Relaxed structures: P6/mmm LaCu2(0001) on Cmcm ZrSi2(021)

6 cells of LaCu2(0001) on 3 of ZrSi2(021), with [11-20] along [1-12]; the film is strained by −0.5% and −3.8% in the plane and +3.7% along its normal. The learned potential PET-MAD placed the film on the substrate, for up to three pairs of terminations. DFT then relaxed up to 6 Å on each side of the interface, with the rest of the substrate held and the rest of the film rigid, and the same atoms of each slab alone.

The interface (36 Cu, 18 La, 48 Si and 24 Zr atoms), relaxed in r2SCAN+rVV10:
126
Lattice="-1.841 8.2624 0 -11.0461 0 0 0 0 35.84" pbc="T T F"
Si -9.202 4.925 6.503
Si -5.52 4.925 6.503
Si -1.838 4.925 6.503
Si -9.203 1.079 6.976
Si -5.52 1.079 6.976
Si -1.838 1.079 6.976
Zr -11.044 6.698 7.578
Zr -7.362 6.698 7.578
Zr -3.68 6.698 7.578
Zr -11.047 3.138 7.737
Zr -7.365 3.138 7.737
Zr -3.683 3.138 7.737
Si -11.043 0.389 8.443
Si -7.361 0.389 8.443
Si -3.679 0.389 8.443
Si -9.204 5.122 8.826
Si -5.522 5.122 8.826
Si -1.84 5.122 8.826
Si -9.206 2.916 9.753
Si -5.524 2.916 9.753
Si -1.842 2.916 9.753
Si -11.046 7.768 10.178
Si -7.364 7.768 10.178
Si -3.682 7.768 10.178
Zr -11.046 5.053 10.84
Zr -7.364 5.053 10.84
Zr -3.682 5.053 10.84
Zr -11.047 1.437 11.105
Zr -7.365 1.437 11.105
Zr -3.683 1.437 11.105
Si -9.205 6.973 11.776
Si -5.523 6.973 11.776
Si -1.841 6.973 11.776
Si -9.205 3.534 12.118
Si -5.523 3.534 12.118
Si -1.841 3.534 12.118
Si -9.205 1.34 13.076
Si -5.523 1.34 13.076
Si -1.841 1.34 13.076
Si -11.046 6.163 13.418
Si -7.364 6.163 13.418
Si -3.682 6.163 13.418
Zr -11.044 3.416 14.085
Zr -7.361 3.41 14.114
Zr -3.69 3.42 14.107
Zr -9.186 8.079 14.384
Zr -5.538 8.094 14.381
Zr -1.856 8.084 14.375
Si -9.194 5.343 15
Si -1.844 5.356 15.028
Si -5.539 5.373 15.095
Si -9.216 1.906 15.42
Si -5.525 1.907 15.419
Si -1.84 1.931 15.427
Si -11.037 7.982 16.356
Si -3.728 8.022 16.421
Si -7.335 8.074 16.495
Si -10.993 4.533 16.637
Si -3.708 4.581 16.601
Si -7.33 4.507 16.694
Zr -11.043 1.736 17.405
Zr -7.388 1.751 17.431
Zr -3.696 1.789 17.396
Zr -9.098 6.423 17.529
Zr -1.877 6.462 17.546
Zr -5.543 6.466 17.736
Si -5.532 3.598 18.218
Si -9.462 3.752 18.442
Si -1.491 3.965 18.382
Si -10.824 8.092 18.694
Si -1.784 0.169 18.77
Si -5.645 0.168 18.975
Cu -3.614 4.513 18.97
Cu -7.382 4.402 19.209
Cu -10.882 5.793 19.572
Cu -2.283 2.333 19.68
Cu -9.449 1.756 19.766
Cu -12.674 7.79 19.934
Cu -3.613 0.307 20.096
Cu -11.167 3.351 20.113
Cu -8.289 6.471 20.084
Cu -3.755 6.595 20.08
Cu -7.102 1.998 20.208
La -4.708 2.948 21.265
Cu -5.67 0.34 21.436
La -8.995 3.963 21.814
La -1.931 5.069 21.783
La -6.016 6.17 21.782
La -10.256 7.844 21.822
La -1.048 1.021 21.969
Cu -7.149 1.925 23.014
Cu -3.657 0.538 23.184
Cu -3.756 6.983 23.659
Cu -5.891 0.036 23.801
Cu -9.585 1.544 23.755
Cu -2.736 2.772 23.768
Cu -11.371 3.271 23.806
Cu -6.712 4.157 23.818
Cu -4.319 4.611 23.822
Cu -10.748 5.619 23.843
Cu -8.358 6.018 23.837
Cu -12.405 7.445 23.877
La -1.108 0.987 25.7
La -5.097 2.364 25.7
La -9.086 3.741 25.7
La -2.029 5.119 25.7
La -6.018 6.495 25.7
La -10.006 7.873 25.7
Cu -5.812 0.078 27.73
Cu -3.444 0.523 27.729
Cu -9.801 1.455 27.73
Cu -7.433 1.9 27.729
Cu -2.744 2.832 27.73
Cu -11.422 3.277 27.729
Cu -6.733 4.209 27.73
Cu -4.365 4.654 27.729
Cu -10.722 5.586 27.73
Cu -8.354 6.031 27.729
Cu -3.664 6.963 27.73
Cu -12.343 7.408 27.729
La -1.1 0.986 29.435
La -5.089 2.363 29.435
La -9.078 3.74 29.435
La -2.021 5.117 29.435
La -6.009 6.494 29.435
La -9.998 7.871 29.435

The strained slab of P6/mmm LaCu2(0001) alone (36 Cu and 18 La atoms), relaxed in r2SCAN+rVV10:
54
Lattice="-1.841 8.2624 0 -11.0461 0 0 0 0 23.04" pbc="T T F"
Cu -5.822 0.089 6.764
Cu -3.449 0.53 6.759
Cu -9.81 1.465 6.764
Cu -7.436 1.905 6.76
Cu -2.752 2.846 6.759
Cu -11.424 3.282 6.758
Cu -6.741 4.223 6.758
Cu -4.367 4.66 6.759
Cu -10.734 5.599 6.761
Cu -8.358 6.036 6.758
Cu -3.676 6.977 6.765
Cu -12.349 7.414 6.763
La -1.108 0.996 8.608
La -5.093 2.372 8.606
La -9.083 3.749 8.607
La -2.026 5.124 8.608
La -6.016 6.502 8.607
La -10.005 7.877 8.609
Cu -5.815 0.088 10.601
Cu -3.442 0.529 10.598
Cu -9.803 1.464 10.601
Cu -7.431 1.906 10.598
Cu -2.744 2.84 10.602
Cu -11.421 3.283 10.6
Cu -6.733 4.219 10.602
Cu -4.363 4.66 10.6
Cu -10.723 5.596 10.601
Cu -8.352 6.038 10.599
Cu -3.666 6.973 10.6
Cu -12.342 7.415 10.602
La -1.098 0.994 12.548
La -5.086 2.371 12.548
La -9.075 3.748 12.548
La -2.018 5.125 12.548
La -6.007 6.502 12.548
La -9.996 7.879 12.548
Cu -5.802 0.084 14.577
Cu -3.434 0.529 14.577
Cu -9.79 1.461 14.577
Cu -7.423 1.906 14.577
Cu -2.733 2.838 14.577
Cu -11.412 3.283 14.577
Cu -6.722 4.215 14.577
Cu -4.354 4.66 14.577
Cu -10.711 5.593 14.577
Cu -8.343 6.037 14.577
Cu -3.654 6.97 14.577
Cu -12.332 7.414 14.577
La -1.089 0.992 16.282
La -5.078 2.369 16.282
La -9.067 3.746 16.282
La -2.01 5.123 16.282
La -5.999 6.5 16.282
La -9.988 7.877 16.282

The interface (36 Cu, 18 La, 48 Si and 24 Zr atoms), relaxed in r2SCAN+rVV10:
126
Lattice="-1.841 8.2624 0 -11.0461 0 0 0 0 38.4" pbc="T T F"
Si -9.202 4.925 7.272
Si -5.52 4.925 7.272
Si -1.838 4.925 7.272
Si -9.203 1.079 7.746
Si -5.52 1.079 7.746
Si -1.838 1.079 7.746
Zr -11.044 6.698 8.348
Zr -7.362 6.698 8.348
Zr -3.68 6.698 8.348
Zr -11.047 3.138 8.507
Zr -7.365 3.138 8.507
Zr -3.683 3.138 8.507
Si -11.043 0.389 9.213
Si -7.361 0.389 9.213
Si -3.679 0.389 9.213
Si -9.204 5.122 9.595
Si -5.522 5.122 9.595
Si -1.84 5.122 9.595
Si -9.206 2.916 10.522
Si -5.524 2.916 10.522
Si -1.842 2.916 10.522
Si -11.046 7.768 10.948
Si -7.364 7.768 10.948
Si -3.682 7.768 10.948
Zr -11.046 5.053 11.61
Zr -7.364 5.053 11.61
Zr -3.682 5.053 11.61
Zr -11.047 1.437 11.874
Zr -7.365 1.437 11.874
Zr -3.683 1.437 11.874
Si -9.205 6.973 12.545
Si -5.523 6.973 12.545
Si -1.841 6.973 12.545
Si -9.205 3.534 12.887
Si -5.523 3.534 12.887
Si -1.841 3.534 12.887
Si -9.205 1.34 13.846
Si -5.523 1.34 13.846
Si -1.841 1.34 13.846
Si -11.046 6.163 14.188
Si -7.364 6.163 14.188
Si -3.682 6.163 14.188
Zr -11.043 3.422 14.862
Zr -7.345 3.424 14.884
Zr -3.685 3.42 14.886
Zr -9.193 8.086 15.141
Zr -1.844 8.093 15.121
Zr -5.527 8.087 15.158
Si -1.848 5.348 15.781
Si -9.205 5.36 15.81
Si -5.526 5.351 15.83
Si -9.182 1.93 16.151
Si -5.494 1.907 16.215
Si -1.855 1.922 16.182
Si -11.049 8.025 17.123
Si -3.661 8.008 17.147
Si -7.348 7.986 17.189
Si -11.046 4.509 17.5
Si -3.669 4.443 17.617
Si -7.387 4.509 17.575
Zr -11.015 1.762 18.051
Zr -7.374 1.753 18.128
Zr -3.648 1.71 18.238
Zr -1.828 6.44 18.264
Zr -9.27 6.486 18.346
Zr -5.451 6.433 18.365
Si -9.29 3.74 19.059
Si -5.628 3.699 19.085
Si -1.773 3.765 19.099
Si -9.214 0.111 19.476
Si -1.623 0.052 19.484
Si -7.268 8.123 19.565
La -7.715 5.202 21.253
La -11.078 2.301 21.398
La -3.887 3.913 21.515
La -7.106 1.182 21.574
La -12.026 6.475 21.582
La -5.089 7.949 21.802
Cu -10.279 4.694 23.312
Cu -9.439 0.566 23.441
Cu -8.728 2.904 23.403
Cu -9.658 7.003 23.357
Cu -0.765 0.134 23.492
Cu -2.38 1.973 23.505
Cu -6.352 3.414 23.46
Cu -1.601 4.247 23.48
Cu -4.779 1.603 23.551
Cu -5.661 5.682 23.582
Cu -3.27 6.066 23.561
Cu -7.346 7.506 23.563
La -11.088 2.424 25.421
La -8.038 5.18 25.424
La -7.131 1.081 25.472
La -4.022 3.822 25.494
La -11.975 6.557 25.468
La -4.959 7.951 25.549
Cu -0.775 0.155 27.481
Cu -9.451 0.596 27.479
Cu -4.764 1.532 27.481
Cu -2.393 1.974 27.479
Cu -8.752 2.909 27.481
Cu -6.382 3.35 27.479
Cu -1.695 4.286 27.481
Cu -10.371 4.728 27.479
Cu -5.684 5.663 27.481
Cu -3.314 6.105 27.479
Cu -9.673 7.04 27.481
Cu -7.303 7.482 27.479
La -7.101 1.066 29.466
La -11.09 2.443 29.466
La -4.033 3.82 29.466
La -8.021 5.197 29.466
La -12.01 6.574 29.466
La -4.953 7.951 29.466
Cu -0.771 0.161 31.309
Cu -9.443 0.599 31.311
Cu -4.76 1.538 31.309
Cu -2.385 1.976 31.311
Cu -8.749 2.915 31.309
Cu -6.374 3.353 31.311
Cu -1.691 4.292 31.309
Cu -10.363 4.73 31.311
Cu -5.68 5.669 31.309
Cu -3.306 6.107 31.311
Cu -9.669 7.046 31.309
Cu -7.295 7.484 31.311

The strained slab of P6/mmm LaCu2(0001) alone (36 Cu and 18 La atoms), relaxed in r2SCAN+rVV10:
54
Lattice="-1.841 8.2624 0 -11.0461 0 0 0 0 23.04" pbc="T T F"
La -7.048 1.068 6.758
La -11.037 2.445 6.758
La -3.98 3.822 6.758
La -7.969 5.199 6.758
La -11.958 6.576 6.758
La -4.901 7.954 6.758
Cu -0.719 0.16 8.482
Cu -9.387 0.603 8.483
Cu -4.708 1.537 8.482
Cu -2.33 1.98 8.483
Cu -8.697 2.914 8.482
Cu -6.319 3.357 8.483
Cu -1.64 4.291 8.482
Cu -10.308 4.734 8.483
Cu -5.629 5.668 8.482
Cu -3.25 6.111 8.483
Cu -9.618 7.045 8.482
Cu -7.239 7.488 8.483
La -7.048 1.072 10.449
La -11.037 2.449 10.449
La -3.979 3.826 10.449
La -7.968 5.203 10.449
La -11.957 6.58 10.449
La -4.9 7.957 10.449
Cu -0.713 0.166 12.447
Cu -9.389 0.607 12.445
Cu -4.702 1.543 12.447
Cu -2.332 1.984 12.445
Cu -8.691 2.92 12.447
Cu -6.321 3.361 12.445
Cu -1.634 4.297 12.447
Cu -10.309 4.739 12.445
Cu -5.623 5.674 12.447
Cu -3.252 6.115 12.445
Cu -9.612 7.051 12.447
Cu -7.241 7.493 12.445
La -7.04 1.077 14.432
La -11.028 2.454 14.432
La -3.971 3.831 14.432
La -7.96 5.208 14.432
La -11.949 6.585 14.432
La -4.892 7.962 14.432
Cu -0.709 0.172 16.275
Cu -9.381 0.61 16.278
Cu -4.698 1.549 16.275
Cu -2.324 1.987 16.278
Cu -8.687 2.926 16.275
Cu -6.313 3.364 16.278
Cu -1.63 4.303 16.275
Cu -10.302 4.741 16.278
Cu -5.619 5.68 16.275
Cu -3.245 6.118 16.278
Cu -9.608 7.057 16.275
Cu -7.233 7.495 16.278
